Relaxed structures: P-3c1 Mg4Ta2O9(0001) on F-43m AlSb(111)B

3 cells of Mg4Ta2O9(0001) on 4 of AlSb(111)B, with [01-10] along [10-1]; the film is strained by −2.0% and −2.0% in the plane and +1.5% along its normal. The learned potential PET-MAD placed the film on the substrate, for up to three pairs of terminations. DFT then relaxed up to 6 Å on each side of the interface, with the rest of the substrate held and the rest of the film rigid, and the same atoms of each slab alone.

The interface (28 Al, 36 Mg, 81 O, 28 Sb and 18 Ta atoms), relaxed in r2SCAN+rVV10:
191
Lattice="8.7189 0 0 4.3594 7.5508 0 0 0 57.6" pbc="T T F"
Sb 4.366 0.295 6.674
Al 8.725 2.696 6.716
Sb 2.45 3.615 6.673
Sb 6.287 3.62 6.674
Al 6.704 6.192 6.714
Al 10.739 6.187 6.721
Sb 4.363 7.543 6.807
Al 4.37 0.004 9.361
Al 2.187 3.78 9.359
Al 6.548 3.781 9.359
Al 0.009 0.005 9.515
Sb 2.207 1.273 10.324
Sb 6.532 1.274 10.323
Sb 4.367 5.019 10.323
Sb 8.728 5.04 10.301
Al 2.18 1.258 12.978
Al 6.539 1.258 12.978
Al 4.359 5.034 12.978
Al 8.719 5.034 12.978
Sb 4.359 2.517 13.868
Sb 8.719 2.517 13.868
Sb 6.539 6.292 13.868
Sb 10.899 6.292 13.868
Al 4.359 2.517 16.538
Al 8.719 2.517 16.538
Al 6.539 6.292 16.538
Al 10.899 6.292 16.538
Sb 0 0 17.427
Sb 4.359 0 17.427
Sb 2.18 3.775 17.427
Sb 6.539 3.775 17.427
Al 0 0 20.097
Al 4.359 0 20.097
Al 2.18 3.775 20.097
Al 6.539 3.775 20.097
Sb 2.18 1.258 20.987
Sb 6.539 1.258 20.987
Sb 4.359 5.034 20.987
Sb 8.719 5.034 20.987
Al 2.18 1.258 23.656
Al 6.539 1.258 23.656
Al 4.359 5.034 23.656
Al 8.719 5.034 23.656
Sb 4.356 2.53 24.541
Sb 8.71 2.507 24.541
Sb 6.553 6.289 24.542
Sb 10.899 6.293 24.532
Al 8.796 2.447 27.204
Al 4.265 2.495 27.204
Al 10.903 6.298 27.195
Al 6.571 6.389 27.206
Sb 6.544 3.774 27.994
Sb 4.409 0.035 28.164
Sb 10.854 3.804 28.163
Sb 4.369 7.499 28.163
Al 6.534 3.769 30.595
Mg 4.933 1.076 30.716
Mg 9.666 3.725 30.71
Mg 5.001 6.503 30.713
O 6.519 2.211 31.487
O 7.891 4.535 31.486
O 5.189 4.56 31.484
O 9.43 2.022 31.638
O 3.572 2.131 31.639
O 6.595 7.15 31.64
O 10.945 4.691 31.756
O 9.484 7.034 31.757
O 12.244 7.129 31.755
Ta 7.973 1.259 32.48
Ta 3.639 3.776 32.479
Ta 7.984 6.268 32.48
Mg 2.173 1.251 32.941
Mg 10.891 6.285 33.051
Mg 6.532 3.767 33.349
O 3.592 0.187 33.966
O 6.688 0.543 33.987
O 0.541 0.553 33.965
O 7.99 2.737 33.998
O 2.384 3.012 33.965
O 4.91 3.02 33.998
O 3.662 5.245 33.987
O 6.695 5.545 33.998
O 9.246 5.515 33.988
Mg 5.047 1.234 34.847
Mg 9.468 3.749 34.847
Mg 5.08 6.319 34.847
Ta 7.981 1.247 35.492
Ta 3.624 3.772 35.492
Ta 7.99 6.283 35.492
O 6.464 1.994 36.329
O 3.74 2.08 36.331
O 9.388 2.196 36.33
O 10.824 4.511 36.329
O 8.1 4.596 36.331
O 5.029 4.713 36.33
O 6.464 7.028 36.329
O 12.459 7.113 36.331
O 9.388 7.229 36.33
Mg 2.172 1.25 37.315
Mg 6.532 3.767 37.315
Mg 10.891 6.284 37.315
Mg 5.079 1.251 37.733
Mg 9.438 3.768 37.733
Mg 5.079 6.284 37.733
O 6.581 0.307 38.716
O 3.509 0.421 38.718
O 0.786 0.506 38.718
O 2.222 2.824 38.716
O 7.869 2.938 38.718
O 5.145 3.023 38.718
O 6.581 5.341 38.716
O 3.509 5.455 38.718
O 9.505 5.54 38.718
Ta 7.985 1.25 39.559
Ta 3.625 3.767 39.559
Ta 7.985 6.284 39.559
Mg 2.172 1.249 40.199
Mg 6.532 3.766 40.199
Mg 10.891 6.283 40.199
O 6.717 1.988 41.066
O 9.257 1.979 41.065
O 3.619 2.3 41.066
O 4.898 4.496 41.065
O 11.076 4.505 41.066
O 7.978 4.817 41.066
O 6.717 7.022 41.066
O 9.257 7.013 41.065
O 12.338 7.334 41.066
Mg 5.079 1.25 41.927
Mg 9.438 3.767 41.927
Mg 5.079 6.284 41.927
Ta 7.985 1.249 42.571
Ta 3.625 3.766 42.571
Ta 7.985 6.283 42.571
O 0.664 0.299 43.414
O 3.75 0.42 43.412
O 6.462 0.516 43.414
O 5.024 2.816 43.414
O 8.11 2.937 43.412
O 2.103 3.033 43.414
O 9.383 5.333 43.414
O 3.751 5.454 43.412
O 6.462 5.55 43.414
Mg 2.172 1.25 44.391
Mg 6.531 3.767 44.391
Mg 10.891 6.284 44.391
Mg 5.079 1.25 44.818
Mg 9.438 3.767 44.818
Mg 5.079 6.284 44.818
O 9.507 1.986 45.798
O 3.5 2.081 45.795
O 6.585 2.201 45.799
O 5.148 4.503 45.798
O 7.86 4.598 45.795
O 10.945 4.718 45.799
O 9.507 7.02 45.798
O 12.219 7.115 45.795
O 6.585 7.235 45.799
Ta 7.985 1.249 46.648
Ta 3.626 3.766 46.648
Ta 7.985 6.283 46.648
Mg 2.172 1.249 47.253
Mg 6.531 3.766 47.253
Mg 10.891 6.283 47.253
O 3.627 0.217 48.146
O 0.548 0.505 48.143
O 6.697 0.509 48.145
O 7.986 2.734 48.146
O 2.338 3.026 48.145
O 4.908 3.022 48.143
O 3.627 5.251 48.146
O 6.697 5.543 48.145
O 9.267 5.539 48.143
Mg 5.078 1.249 49.113
Mg 9.437 3.766 49.113
Mg 5.078 6.283 49.113
Ta 7.984 1.248 49.633
Ta 3.625 3.765 49.633
Ta 7.984 6.282 49.633
O 6.486 1.959 50.499
O 3.757 2.112 50.498
O 9.349 2.19 50.499
O 10.845 4.476 50.499
O 8.116 4.629 50.498
O 4.99 4.707 50.499
O 6.486 6.993 50.499
O 12.476 7.146 50.498
O 9.349 7.224 50.499
Mg 2.172 1.248 50.958
Mg 6.531 3.765 50.958
Mg 10.891 6.282 50.958

The strained slab of P-3c1 Mg4Ta2O9(0001) alone (36 Mg, 81 O and 18 Ta atoms), relaxed in r2SCAN+rVV10:
135
Lattice="8.7189 0 0 4.3594 7.5508 0 0 0 33.6" pbc="T T F"
Mg 5.075 1.248 6.949
Mg 9.435 3.764 6.949
Mg 5.076 6.282 6.948
O 9.478 1.953 7.362
O 3.486 2.116 7.361
O 6.622 2.19 7.363
O 5.118 4.471 7.362
O 7.845 4.633 7.361
O 10.981 4.707 7.364
O 9.478 6.988 7.363
O 12.205 7.149 7.361
O 6.622 7.224 7.363
Ta 7.981 1.247 8.233
Ta 3.623 3.764 8.233
Ta 7.981 6.281 8.233
Mg 2.169 1.248 8.738
Mg 6.529 3.765 8.738
Mg 10.888 6.281 8.738
O 3.621 0.219 9.719
O 0.553 0.505 9.719
O 6.694 0.502 9.719
O 7.981 2.736 9.719
O 2.334 3.02 9.719
O 4.912 3.022 9.719
O 3.622 5.253 9.719
O 6.694 5.536 9.719
O 9.272 5.539 9.719
Mg 5.076 1.248 10.61
Mg 9.435 3.765 10.61
Mg 5.076 6.282 10.61
Ta 7.983 1.248 11.224
Ta 3.623 3.765 11.224
Ta 7.983 6.282 11.223
O 6.462 1.992 12.067
O 3.738 2.078 12.069
O 9.386 2.194 12.068
O 10.822 4.509 12.067
O 8.098 4.594 12.069
O 5.027 4.711 12.068
O 6.462 7.026 12.067
O 12.457 7.111 12.069
O 9.386 7.227 12.068
Mg 2.17 1.248 13.053
Mg 6.529 3.765 13.053
Mg 10.889 6.282 13.053
Mg 5.077 1.249 13.471
Mg 9.436 3.765 13.471
Mg 5.077 6.282 13.471
O 6.579 0.305 14.454
O 3.507 0.419 14.456
O 0.784 0.504 14.456
O 2.22 2.822 14.454
O 7.867 2.936 14.456
O 5.143 3.021 14.456
O 6.579 5.339 14.454
O 3.507 5.453 14.456
O 9.503 5.538 14.456
Ta 7.982 1.248 15.297
Ta 3.623 3.765 15.297
Ta 7.982 6.282 15.297
Mg 2.17 1.247 15.937
Mg 6.53 3.764 15.937
Mg 10.889 6.281 15.937
O 6.715 1.986 16.804
O 9.255 1.977 16.803
O 3.616 2.298 16.805
O 4.896 4.494 16.803
O 11.074 4.503 16.804
O 7.976 4.815 16.805
O 6.715 7.02 16.804
O 9.255 7.011 16.803
O 12.335 7.332 16.805
Mg 5.076 1.248 17.665
Mg 9.436 3.765 17.665
Mg 5.077 6.282 17.665
Ta 7.983 1.247 18.309
Ta 3.623 3.764 18.309
Ta 7.983 6.281 18.309
O 0.662 0.297 19.152
O 3.748 0.418 19.15
O 6.46 0.514 19.152
O 5.022 2.814 19.152
O 8.108 2.935 19.15
O 2.1 3.031 19.152
O 9.381 5.331 19.152
O 3.748 5.452 19.15
O 6.46 5.548 19.152
Mg 2.17 1.248 20.13
Mg 6.529 3.765 20.13
Mg 10.889 6.282 20.13
Mg 5.077 1.248 20.556
Mg 9.436 3.765 20.556
Mg 5.077 6.282 20.556
O 9.505 1.984 21.536
O 3.498 2.079 21.534
O 6.583 2.199 21.537
O 5.146 4.502 21.536
O 7.858 4.596 21.534
O 10.943 4.716 21.537
O 9.505 7.018 21.536
O 12.217 7.113 21.534
O 6.583 7.233 21.537
Ta 7.983 1.247 22.386
Ta 3.624 3.764 22.386
Ta 7.983 6.281 22.386
Mg 2.17 1.247 22.991
Mg 6.529 3.764 22.991
Mg 10.889 6.281 22.991
O 3.625 0.215 23.884
O 0.546 0.503 23.881
O 6.695 0.507 23.883
O 7.984 2.732 23.884
O 2.336 3.024 23.883
O 4.906 3.02 23.881
O 3.625 5.249 23.884
O 6.695 5.541 23.883
O 9.265 5.537 23.881
Mg 5.076 1.247 24.851
Mg 9.435 3.764 24.851
Mg 5.076 6.281 24.851
Ta 7.982 1.246 25.372
Ta 3.623 3.763 25.372
Ta 7.982 6.28 25.372
O 6.484 1.957 26.237
O 3.755 2.11 26.236
O 9.347 2.188 26.237
O 10.843 4.474 26.237
O 8.114 4.627 26.236
O 4.987 4.705 26.237
O 6.484 6.991 26.237
O 12.473 7.144 26.236
O 9.347 7.222 26.237
Mg 2.17 1.246 26.696
Mg 6.529 3.763 26.696
Mg 10.889 6.28 26.696

The interface (28 Al, 36 Mg, 81 O, 28 Sb and 18 Ta atoms), relaxed in r2SCAN+rVV10:
191
Lattice="8.7189 0 0 4.3594 7.5508 0 0 0 60.48" pbc="T T F"
Sb 10.893 6.286 6.71
Al 10.906 4.044 8.405
Al 8.959 7.416 8.406
Al 12.836 7.406 8.396
Sb 2.177 1.254 8.93
Al 6.551 3.777 9.337
Sb 6.549 1.226 9.626
Sb 4.338 5.048 9.628
Sb 8.759 5.053 9.63
Al 2.179 1.258 11.895
Al 6.539 1.267 12.263
Al 4.367 5.029 12.265
Al 8.71 5.029 12.267
Sb 4.359 2.517 13.045
Sb 8.719 2.517 13.045
Sb 6.539 6.292 13.045
Sb 10.899 6.292 13.045
Al 4.359 2.517 15.715
Al 8.719 2.517 15.715
Al 6.539 6.292 15.715
Al 10.899 6.292 15.715
Sb 0 0 16.605
Sb 4.359 0 16.605
Sb 2.18 3.775 16.605
Sb 6.539 3.775 16.605
Al 0 0 19.274
Al 4.359 0 19.274
Al 2.18 3.775 19.274
Al 6.539 3.775 19.274
Sb 2.18 1.258 20.164
Sb 6.539 1.258 20.164
Sb 4.359 5.034 20.164
Sb 8.719 5.034 20.164
Al 2.18 1.258 22.834
Al 6.539 1.258 22.834
Al 4.359 5.034 22.834
Al 8.719 5.034 22.834
Sb 4.359 2.517 23.724
Sb 8.719 2.517 23.724
Sb 6.539 6.292 23.724
Sb 10.899 6.292 23.724
Al 4.367 2.531 26.398
Al 8.713 2.521 26.398
Al 6.555 6.283 26.396
Al 10.908 6.296 26.417
Sb 6.544 3.777 27.236
Sb 0.043 0.014 27.314
Sb 4.344 0.024 27.316
Sb 2.177 3.749 27.324
Al 6.541 3.777 29.876
Al 10.945 4.474 29.901
Al 9.302 7.183 29.893
Al 12.469 7.233 29.883
Sb 6.48 1.369 31.094
Sb 8.658 4.917 31.097
Sb 4.51 5.058 31.107
Mg 7.959 1.231 33.843
Mg 3.605 3.778 33.848
Mg 7.99 6.276 33.847
O 0.791 0.307 34.327
O 3.652 0.531 34.328
O 5.152 2.83 34.317
O 2.03 2.896 34.328
O 8.009 3.043 34.322
O 6.395 5.411 34.321
O 6.382 0.379 34.377
O 9.514 5.335 34.377
O 3.657 5.571 34.373
Ta 2.157 1.244 35.199
Ta 6.519 3.76 35.202
Ta 10.878 6.279 35.242
Mg 5.059 1.247 35.712
Mg 9.425 3.756 35.714
Mg 5.069 6.281 35.712
O 3.445 1.987 36.693
O 9.59 1.988 36.693
O 6.512 2.276 36.693
O 5.234 4.507 36.693
O 7.806 4.498 36.694
O 10.865 4.787 36.715
O 9.592 7.034 36.715
O 12.174 7.012 36.715
O 6.517 7.309 36.692
Mg 7.97 1.245 37.585
Mg 3.613 3.761 37.585
Mg 7.971 6.277 37.585
Ta 2.158 1.244 38.202
Ta 6.518 3.761 38.203
Ta 10.877 6.278 38.215
O 3.562 0.299 39.052
O 6.633 0.415 39.052
O 0.637 0.501 39.05
O 7.921 2.816 39.052
O 2.273 2.932 39.052
O 4.997 3.018 39.05
O 3.562 5.333 39.052
O 6.633 5.449 39.052
O 9.356 5.534 39.05
Mg 5.064 1.244 40.036
Mg 9.424 3.761 40.036
Mg 5.064 6.278 40.036
Mg 7.971 1.244 40.455
Mg 3.611 3.761 40.455
Mg 7.971 6.278 40.455
O 3.678 1.988 41.44
O 6.402 2.073 41.439
O 9.473 2.188 41.438
O 8.038 4.505 41.44
O 10.761 4.59 41.439
O 5.114 4.705 41.438
O 12.397 7.022 41.44
O 6.402 7.107 41.439
O 9.473 7.221 41.438
Ta 2.158 1.244 42.281
Ta 6.517 3.761 42.281
Ta 10.877 6.278 42.281
Mg 5.064 1.245 42.92
Mg 9.424 3.762 42.92
Mg 5.064 6.279 42.92
O 6.511 0.194 43.788
O 0.89 0.507 43.788
O 3.431 0.515 43.786
O 2.151 2.711 43.788
O 5.249 3.023 43.788
O 7.79 3.032 43.786
O 6.511 5.228 43.788
O 3.431 5.549 43.786
O 9.609 5.54 43.788
Mg 7.971 1.244 44.648
Mg 3.611 3.761 44.648
Mg 7.971 6.278 44.648
Ta 2.158 1.245 45.293
Ta 6.517 3.762 45.293
Ta 10.877 6.279 45.293
O 9.354 1.978 46.136
O 6.643 2.075 46.133
O 3.557 2.195 46.136
O 4.995 4.495 46.136
O 11.002 4.591 46.133
O 7.916 4.712 46.136
O 9.354 7.012 46.136
O 6.643 7.108 46.133
O 12.275 7.229 46.136
Mg 5.064 1.245 47.113
Mg 9.424 3.762 47.113
Mg 5.064 6.279 47.113
Mg 7.971 1.244 47.54
Mg 3.612 3.761 47.54
Mg 7.971 6.278 47.54
O 0.758 0.293 48.521
O 6.393 0.413 48.517
O 3.681 0.508 48.52
O 5.118 2.81 48.521
O 2.033 2.93 48.517
O 8.04 3.025 48.52
O 9.477 5.327 48.521
O 6.392 5.447 48.517
O 3.681 5.542 48.52
Ta 2.159 1.245 49.369
Ta 6.518 3.762 49.369
Ta 10.877 6.279 49.369
Mg 5.064 1.245 49.975
Mg 9.423 3.762 49.975
Mg 5.064 6.279 49.975
O 3.441 1.989 50.864
O 9.589 1.986 50.866
O 6.519 2.278 50.868
O 5.23 4.503 50.866
O 7.8 4.506 50.864
O 10.878 4.795 50.868
O 9.589 7.019 50.866
O 12.159 7.023 50.864
O 6.519 7.311 50.868
Mg 7.97 1.246 51.834
Mg 3.61 3.763 51.834
Mg 7.97 6.279 51.834
Ta 2.158 1.246 52.355
Ta 6.517 3.763 52.355
Ta 10.876 6.28 52.355
O 3.522 0.304 53.221
O 6.649 0.382 53.22
O 0.659 0.535 53.221
O 7.882 2.821 53.221
O 2.289 2.899 53.22
O 5.018 3.052 53.221
O 3.522 5.338 53.221
O 6.649 5.416 53.22
O 9.378 5.569 53.221
Mg 5.064 1.246 53.679
Mg 9.423 3.763 53.679
Mg 5.064 6.28 53.679
